Relaxed structures: Fd-3m Si(111) on P63/mmc InGaO3(10-10)

6 cells of Si(111) on 2 of InGaO3(10-10), with [1-21] along [1-210]; the film is strained by +4.4% and −0.1% in the plane and −0.9% along its normal. The learned potential PET-MAD placed the film on the substrate, for up to three pairs of terminations. DFT then relaxed up to 6 Å on each side of the interface, with the rest of the substrate held and the rest of the film rigid, and the same atoms of each slab alone.

The interface (Ga28H6In28O84Si96), relaxed in r2SCAN+rVV10:
242
Lattice="6.643 0 0 0 12.0271 0 0 0 60.48" pbc="T T F"
O 1.665 1.183 7.699
O 4.986 1.183 7.699
O 1.665 4.82 7.691
O 4.987 4.82 7.691
Ga 1.663 3.003 8.041
Ga 4.985 3.003 8.041
In 0.003 0.187 8.737
In 3.324 0.187 8.737
In 0.003 5.812 8.735
In 3.325 5.812 8.735
O -0.001 9.025 8.829
O 3.321 9.025 8.829
O 0.002 3.008 8.928
O 3.324 3.008 8.928
O 1.663 6.902 9.56
O 4.984 6.902 9.56
Ga 1.66 9.018 9.583
Ga 4.982 9.018 9.583
O 1.664 11.135 9.568
O 4.985 11.135 9.568
O 0.002 1.067 10.739
O 3.323 1.067 10.739
O 0.001 4.945 10.738
O 3.323 4.945 10.738
Ga 0 3.006 10.817
Ga 3.322 3.006 10.817
In 1.662 6.059 11.608
In 4.983 6.059 11.608
O 1.66 9.018 11.553
O 4.981 9.018 11.553
In 1.662 11.98 11.609
In 4.983 11.98 11.609
O 1.661 3.007 11.672
O 4.983 3.007 11.672
Ga 0 9.019 12.536
Ga 3.321 9.019 12.536
O 0.001 7.069 12.569
O 3.322 7.069 12.569
O 0.001 10.968 12.571
O 3.322 10.968 12.571
O 1.661 1.052 13.537
O 4.982 1.052 13.537
Ga 1.661 3.007 13.537
Ga 4.982 3.007 13.537
O 1.661 4.962 13.537
O 4.982 4.962 13.537
In 0 0 14.496
In 3.322 0 14.496
O 0 3.007 14.496
O 3.322 3.007 14.496
In 0 6.014 14.496
In 3.322 6.014 14.496
O 0 9.02 14.496
O 3.322 9.02 14.496
O 1.661 7.065 15.454
O 4.982 7.065 15.454
Ga 1.661 9.02 15.454
Ga 4.982 9.02 15.454
O 1.661 10.976 15.454
O 4.982 10.976 15.454
O 0 1.052 16.413
O 3.322 1.052 16.413
Ga 0 3.007 16.413
Ga 3.322 3.007 16.413
O 0 4.962 16.413
O 3.322 4.962 16.413
In 1.661 0 17.372
In 4.982 0 17.372
O 1.661 3.007 17.372
O 4.982 3.007 17.372
In 1.661 6.014 17.372
In 4.982 6.014 17.372
O 1.661 9.02 17.372
O 4.982 9.02 17.372
O 0 7.065 18.331
O 3.322 7.065 18.331
Ga 0 9.02 18.331
Ga 3.322 9.02 18.331
O 0 10.976 18.331
O 3.322 10.976 18.331
O 1.661 1.052 19.29
O 4.982 1.052 19.29
Ga 1.661 3.007 19.29
Ga 4.982 3.007 19.29
O 1.661 4.962 19.29
O 4.982 4.962 19.29
In 0 0 20.249
In 3.322 0 20.249
O 0 3.007 20.249
O 3.322 3.007 20.249
In 0 6.014 20.249
In 3.322 6.014 20.249
O 0 9.02 20.249
O 3.322 9.02 20.249
O 1.661 7.065 21.207
O 4.982 7.065 21.207
Ga 1.661 9.02 21.207
Ga 4.982 9.02 21.207
O 1.661 10.976 21.207
O 4.982 10.976 21.207
O 0.018 1.07 22.129
Ga 3.253 3.021 22.144
O 3.284 1.063 22.153
Ga 0.021 3.024 22.159
O 0.015 4.988 22.203
O 3.327 4.972 22.179
O 4.946 2.985 22.982
In 1.65 0.017 23.103
In 4.985 0.027 23.059
O 1.696 9.02 23.132
O 4.958 8.984 23.129
O 1.637 3.021 23.204
In 1.712 6.012 23.159
In 4.999 6.043 23.161
O 6.635 10.958 23.965
O 0.074 7.075 24.138
Ga 3.322 8.969 24.089
Ga 6.641 9.028 24.075
O 3.352 6.969 24.2
O 3.347 11.117 24.159
Ga 4.876 2.919 24.848
O 5.253 1.104 24.911
O 1.443 1.041 25.049
O 5.222 4.718 25.05
Ga 1.678 2.968 25.226
O 1.748 4.897 25.152
In 3.274 0.381 25.916
O 3.383 2.636 25.856
O 3.247 9.18 25.934
In 0.086 5.918 25.995
O 6.55 9.416 25.998
In 6.571 11.832 25.958
In 3.49 5.649 26.293
O 5.09 7.028 26.496
O 0.74 3.009 26.919
Ga 4.887 8.798 26.87
Ga 1.667 9.091 27.034
O 1.537 6.936 27.19
O 1.58 11.399 27.245
O 4.823 0.14 27.31
Si 1.105 2.978 28.542
Si 4.42 4.928 28.723
Si 4.651 0.746 28.892
Si 1.307 6.954 28.904
Si 1.36 11.077 28.941
Si 4.626 8.966 29.163
Si 3.413 2.852 29.358
Si 0.09 4.95 29.458
Si 0.21 1.023 29.618
Si 0.285 9.014 29.642
Si 3.516 6.905 29.726
Si 3.517 10.93 29.821
Si 3.452 2.886 31.812
Si 0.145 4.927 31.871
Si 0.162 0.961 31.974
Si 3.48 6.904 32.044
Si 0.19 8.953 31.997
Si 3.474 10.952 32.121
Si 2.393 0.948 32.74
Si 5.684 2.946 32.681
Si 2.384 4.881 32.688
Si 5.742 6.927 32.717
Si 5.748 10.964 32.737
Si 2.407 8.921 32.768
Si 2.409 0.92 35.081
Si 5.731 2.925 35.081
Si 2.409 4.929 35.081
Si 5.731 6.934 35.081
Si 2.409 8.938 35.081
Si 5.731 10.943 35.081
Si 4.647 0.92 35.835
Si 1.326 2.924 35.835
Si 4.647 4.929 35.835
Si 1.326 6.933 35.835
Si 4.647 8.938 35.835
Si 1.326 10.942 35.835
Si 4.623 0.92 38.19
Si 1.302 2.925 38.19
Si 4.623 4.929 38.19
Si 1.302 6.934 38.19
Si 4.623 8.938 38.19
Si 1.302 10.943 38.19
Si 0.219 0.92 38.944
Si 3.54 2.924 38.944
Si 0.219 4.929 38.944
Si 3.54 6.933 38.944
Si 0.219 8.938 38.944
Si 3.54 10.942 38.944
Si 0.195 0.92 41.298
Si 3.516 2.925 41.298
Si 0.195 4.929 41.298
Si 3.516 6.934 41.298
Si 0.195 8.938 41.298
Si 3.516 10.943 41.298
Si 2.433 0.92 42.052
Si 5.755 2.924 42.052
Si 2.433 4.929 42.052
Si 5.755 6.933 42.052
Si 2.433 8.938 42.052
Si 5.755 10.942 42.052
Si 2.409 0.92 44.407
Si 5.731 2.925 44.407
Si 2.409 4.929 44.407
Si 5.731 6.934 44.407
Si 2.409 8.938 44.407
Si 5.731 10.943 44.407
Si 4.647 0.92 45.161
Si 1.326 2.924 45.161
Si 4.647 4.929 45.161
Si 1.326 6.933 45.161
Si 4.647 8.938 45.161
Si 1.326 10.942 45.161
Si 4.669 0.923 47.511
Si 1.348 2.927 47.511
Si 4.669 4.932 47.511
Si 1.348 6.936 47.511
Si 4.669 8.941 47.511
Si 1.348 10.945 47.511
Si 0.271 0.923 48.261
Si 3.592 2.927 48.261
Si 0.271 4.932 48.261
Si 3.592 6.936 48.261
Si 0.271 8.941 48.261
Si 3.592 10.945 48.261
Si 0.275 0.929 50.615
Si 3.596 2.933 50.615
Si 0.275 4.938 50.615
Si 3.596 6.942 50.615
Si 0.275 8.947 50.615
Si 3.596 10.951 50.615
Si 2.52 0.929 51.336
Si 5.841 2.933 51.336
Si 2.52 4.938 51.336
Si 5.841 6.942 51.336
Si 2.52 8.947 51.336
Si 5.841 10.952 51.336
H 2.536 0.929 52.832
H 5.857 2.934 52.832
H 2.536 4.939 52.832
H 5.857 6.943 52.832
H 2.536 8.947 52.832
H 5.857 10.952 52.832

The strained slab of Fd-3m Si(111) alone (H6Si96), relaxed in r2SCAN+rVV10:
102
Lattice="6.643 0 0 0 12.0271 0 0 0 38.4" pbc="T T F"
Si 4.513 0.942 7.304
Si 1.19 2.947 7.307
Si 4.512 4.952 7.304
Si 1.19 6.956 7.304
Si 4.513 8.96 7.304
Si 1.191 10.965 7.304
Si 0.113 0.942 7.872
Si 3.434 2.947 7.871
Si 0.112 4.952 7.871
Si 3.434 6.957 7.871
Si 0.113 8.961 7.871
Si 3.434 10.965 7.871
Si 0.164 0.939 10.254
Si 3.486 2.943 10.253
Si 0.164 4.948 10.253
Si 3.485 6.952 10.254
Si 0.165 8.956 10.253
Si 3.486 10.961 10.253
Si 2.408 0.939 10.998
Si 5.729 2.943 10.997
Si 2.407 4.947 10.997
Si 5.728 6.952 10.998
Si 2.408 8.957 10.998
Si 5.729 10.96 10.997
Si 2.413 0.94 13.362
Si 5.734 2.944 13.362
Si 2.413 4.949 13.362
Si 5.734 6.953 13.362
Si 2.413 8.957 13.362
Si 5.734 10.962 13.362
Si 4.651 0.939 14.116
Si 1.33 2.944 14.116
Si 4.651 4.948 14.116
Si 1.33 6.953 14.116
Si 4.651 8.957 14.116
Si 1.33 10.962 14.116
Si 4.627 0.94 16.471
Si 1.306 2.944 16.471
Si 4.627 4.949 16.471
Si 1.306 6.953 16.471
Si 4.627 8.957 16.471
Si 1.306 10.962 16.471
Si 0.223 0.939 17.224
Si 3.544 2.944 17.224
Si 0.223 4.948 17.224
Si 3.544 6.953 17.224
Si 0.223 8.957 17.224
Si 3.544 10.962 17.224
Si 0.199 0.94 19.579
Si 3.52 2.944 19.579
Si 0.199 4.949 19.579
Si 3.52 6.953 19.579
Si 0.199 8.957 19.579
Si 3.52 10.962 19.579
Si 2.437 0.939 20.333
Si 5.758 2.944 20.333
Si 2.437 4.948 20.333
Si 5.758 6.953 20.333
Si 2.437 8.957 20.333
Si 5.758 10.962 20.333
Si 2.413 0.94 22.688
Si 5.734 2.944 22.688
Si 2.413 4.949 22.688
Si 5.734 6.953 22.688
Si 2.413 8.957 22.688
Si 5.734 10.962 22.688
Si 4.651 0.939 23.442
Si 1.33 2.944 23.442
Si 4.651 4.948 23.442
Si 1.33 6.953 23.442
Si 4.651 8.957 23.442
Si 1.33 10.962 23.442
Si 4.673 0.942 25.792
Si 1.352 2.947 25.792
Si 4.673 4.951 25.792
Si 1.352 6.956 25.792
Si 4.673 8.96 25.792
Si 1.352 10.965 25.792
Si 0.275 0.942 26.542
Si 3.596 2.947 26.542
Si 0.275 4.951 26.542
Si 3.596 6.956 26.542
Si 0.275 8.96 26.542
Si 3.596 10.965 26.542
Si 0.279 0.948 28.895
Si 3.6 2.953 28.895
Si 0.279 4.957 28.895
Si 3.6 6.962 28.895
Si 0.279 8.966 28.895
Si 3.6 10.971 28.895
Si 2.524 0.948 29.617
Si 5.845 2.953 29.617
Si 2.524 4.957 29.617
Si 5.845 6.962 29.617
Si 2.524 8.966 29.617
Si 5.845 10.971 29.617
H 2.54 0.949 31.113
H 5.861 2.953 31.113
H 2.54 4.958 31.113
H 5.861 6.962 31.113
H 2.54 8.967 31.113
H 5.861 10.971 31.113
